Relaxed structures: FrRb3Br4

In FrRb3Br4, every Rb atom was replaced by K or Cs. Each began in the structure of FrRb3Br4, and the atoms and the lattice relaxed within its symmetry.

FrRb3Br4 (Cmmm), relaxed in PBEsol (VASP):
{"group": "Cmmm", "cell": {"a": 9.885, "b": 13.961, "c": 4.927}, "sites": [["Br", "4h", 0.2366, 0.5, 0.5], ["Br", "4i", 0, 0.2564, 0], ["Fr", "2a", 0, 0, 0], ["Rb", "2b", 0, 0.5, 0], ["Rb", "4f", 0.25, 0.25, 0.5]]}

FrRb3Br4 (Cmmm), relaxed in r2SCAN (our DFT code):
{"group": "Cmmm", "cell": {"a": 10.027, "b": 14.149, "c": 4.989}, "sites": [["Br", "4h", 0.2352, 0.5, 0.5], ["Br", "4i", 0, 0.2571, 0], ["Fr", "2a", 0, 0, 0], ["Rb", "2b", 0, 0.5, 0], ["Rb", "4f", 0.25, 0.25, 0.5]]}

FrRb3Br4 (Cmmm), relaxed in PBEsol+D4+SOC (our DFT code):
{"group": "Cmmm", "cell": {"a": 9.799, "b": 13.831, "c": 4.878}, "sites": [["Br", "4h", 0.2361, 0.5, 0.5], ["Br", "4i", 0, 0.2566, 0], ["Fr", "2a", 0, 0, 0], ["Rb", "2b", 0, 0.5, 0], ["Rb", "4f", 0.25, 0.25, 0.5]]}

FrRb3Br4 (Cmmm), relaxed in r2SCAN+D3(BJ)+SOC (our DFT code):
{"group": "Cmmm", "cell": {"a": 9.944, "b": 14.023, "c": 4.941}, "sites": [["Br", "4h", 0.2349, 0.5, 0.5], ["Br", "4i", 0, 0.2572, 0], ["Fr", "2a", 0, 0, 0], ["Rb", "2b", 0, 0.5, 0], ["Rb", "4f", 0.25, 0.25, 0.5]]}

FrRb3Br4 (Cmmm), relaxed in B1WC (VASP):
{"group": "Cmmm", "cell": {"a": 9.918, "b": 14.003, "c": 4.939}, "sites": [["Br", "4h", 0.237, 0.5, 0.5], ["Br", "4i", 0, 0.2562, 0], ["Fr", "2a", 0, 0, 0], ["Rb", "2b", 0, 0.5, 0], ["Rb", "4f", 0.25, 0.25, 0.5]]}

FrK3Br4 (Cmmm), relaxed in PBEsol+D4+SOC (our DFT code):
{"group": "Cmmm", "cell": {"a": 9.534, "b": 13.428, "c": 4.722}, "sites": [["Br", "4h", 0.2274, 0.5, 0.5], ["Br", "4i", 0, 0.2607, 0], ["Fr", "2a", 0, 0, 0], ["K", "2b", 0, 0.5, 0], ["K", "4f", 0.25, 0.25, 0.5]]}

FrK3Br4 (Cmmm), relaxed in r2SCAN+D3(BJ)+SOC (our DFT code):
{"group": "Cmmm", "cell": {"a": 9.668, "b": 13.587, "c": 4.764}, "sites": [["Br", "4h", 0.226, 0.5, 0.5], ["Br", "4i", 0, 0.2614, 0], ["Fr", "2a", 0, 0, 0], ["K", "2b", 0, 0.5, 0], ["K", "4f", 0.25, 0.25, 0.5]]}

FrK3Br4 (Cmmm), relaxed in B1WC (VASP):
{"group": "Cmmm", "cell": {"a": 9.65, "b": 13.604, "c": 4.786}, "sites": [["Br", "4h", 0.2287, 0.5, 0.5], ["Br", "4i", 0, 0.2601, 0], ["Fr", "2a", 0, 0, 0], ["K", "2b", 0, 0.5, 0], ["K", "4f", 0.25, 0.25, 0.5]]}

FrCs3Br4 (Cmmm), relaxed in PBEsol (VASP):
{"group": "Cmmm", "cell": {"a": 10.235, "b": 14.465, "c": 5.111}, "sites": [["Br", "4h", 0.2464, 0.5, 0.5], ["Br", "4i", 0, 0.2517, 0], ["Cs", "2b", 0, 0.5, 0], ["Cs", "4f", 0.25, 0.25, 0.5], ["Fr", "2a", 0, 0, 0]]}

FrCs3Br4 (Cmmm), relaxed in PBEsol+D4+SOC (our DFT code):
{"group": "Cmmm", "cell": {"a": 10.138, "b": 14.324, "c": 5.059}, "sites": [["Br", "4h", 0.246, 0.5, 0.5], ["Br", "4i", 0, 0.2519, 0], ["Cs", "2b", 0, 0.5, 0], ["Cs", "4f", 0.25, 0.25, 0.5], ["Fr", "2a", 0, 0, 0]]}

FrCs3Br4 (Cmmm), relaxed in r2SCAN+D3(BJ)+SOC (our DFT code):
{"group": "Cmmm", "cell": {"a": 10.324, "b": 14.588, "c": 5.153}, "sites": [["Br", "4h", 0.2458, 0.5, 0.5], ["Br", "4i", 0, 0.2521, 0], ["Cs", "2b", 0, 0.5, 0], ["Cs", "4f", 0.25, 0.25, 0.5], ["Fr", "2a", 0, 0, 0]]}

FrCs3Br4 (Cmmm), relaxed in B1WC (VASP):
{"group": "Cmmm", "cell": {"a": 10.268, "b": 14.51, "c": 5.124}, "sites": [["Br", "4h", 0.2465, 0.5, 0.5], ["Br", "4i", 0, 0.2517, 0], ["Cs", "2b", 0, 0.5, 0], ["Cs", "4f", 0.25, 0.25, 0.5], ["Fr", "2a", 0, 0, 0]]}

FrK3Br4 (Cmmm), held on the lattice of FrRb3Br4, relaxed in HSE06 (our DFT code):
{"group": "Cmmm", "cell": {"a": 10.079, "b": 14.234, "c": 5.025}, "sites": [["Br", "4h", 0.2304, 0.5, 0.5], ["Br", "4i", 0, 0.2593, 0], ["Fr", "2a", 0, 0, 0], ["K", "2b", 0, 0.5, 0], ["K", "4f", 0.25, 0.25, 0.5]]}

FrK3Br4 (Cmmm), held on the lattice of FrRb3Br4, relaxed in PBEsol (VASP):
{"group": "Cmmm", "cell": {"a": 9.885, "b": 13.961, "c": 4.928}, "sites": [["Br", "4h", 0.2303, 0.5, 0.5], ["Br", "4i", 0, 0.2594, 0], ["Fr", "2a", 0, 0, 0], ["K", "2b", 0, 0.5, 0], ["K", "4f", 0.25, 0.25, 0.5]]}

FrK3Br4 (Cmmm), held on the lattice of FrRb3Br4, relaxed in r2SCAN (our DFT code):
{"group": "Cmmm", "cell": {"a": 10.023, "b": 14.147, "c": 4.991}, "sites": [["Br", "4h", 0.2284, 0.5, 0.5], ["Br", "4i", 0, 0.2602, 0], ["Fr", "2a", 0, 0, 0], ["K", "2b", 0, 0.5, 0], ["K", "4f", 0.25, 0.25, 0.5]]}

FrK3Br4 (Cmmm), held on the lattice of FrRb3Br4, relaxed in PBEsol+D4+SOC (our DFT code):
{"group": "Cmmm", "cell": {"a": 9.8, "b": 13.831, "c": 4.877}, "sites": [["Br", "4h", 0.2296, 0.5, 0.5], ["Br", "4i", 0, 0.2596, 0], ["Fr", "2a", 0, 0, 0], ["K", "2b", 0, 0.5, 0], ["K", "4f", 0.25, 0.25, 0.5]]}

FrK3Br4 (Cmmm), held on the lattice of FrRb3Br4, relaxed in r2SCAN+D3(BJ)+SOC (our DFT code):
{"group": "Cmmm", "cell": {"a": 9.941, "b": 14.023, "c": 4.942}, "sites": [["Br", "4h", 0.2279, 0.5, 0.5], ["Br", "4i", 0, 0.2604, 0], ["Fr", "2a", 0, 0, 0], ["K", "2b", 0, 0.5, 0], ["K", "4f", 0.25, 0.25, 0.5]]}

FrK3Br4 (Cmmm), held on the lattice of FrRb3Br4, relaxed in B1WC (VASP):
{"group": "Cmmm", "cell": {"a": 9.919, "b": 14.003, "c": 4.938}, "sites": [["Br", "4h", 0.2311, 0.5, 0.5], ["Br", "4i", 0, 0.2589, 0], ["Fr", "2a", 0, 0, 0], ["K", "2b", 0, 0.5, 0], ["K", "4f", 0.25, 0.25, 0.5]]}
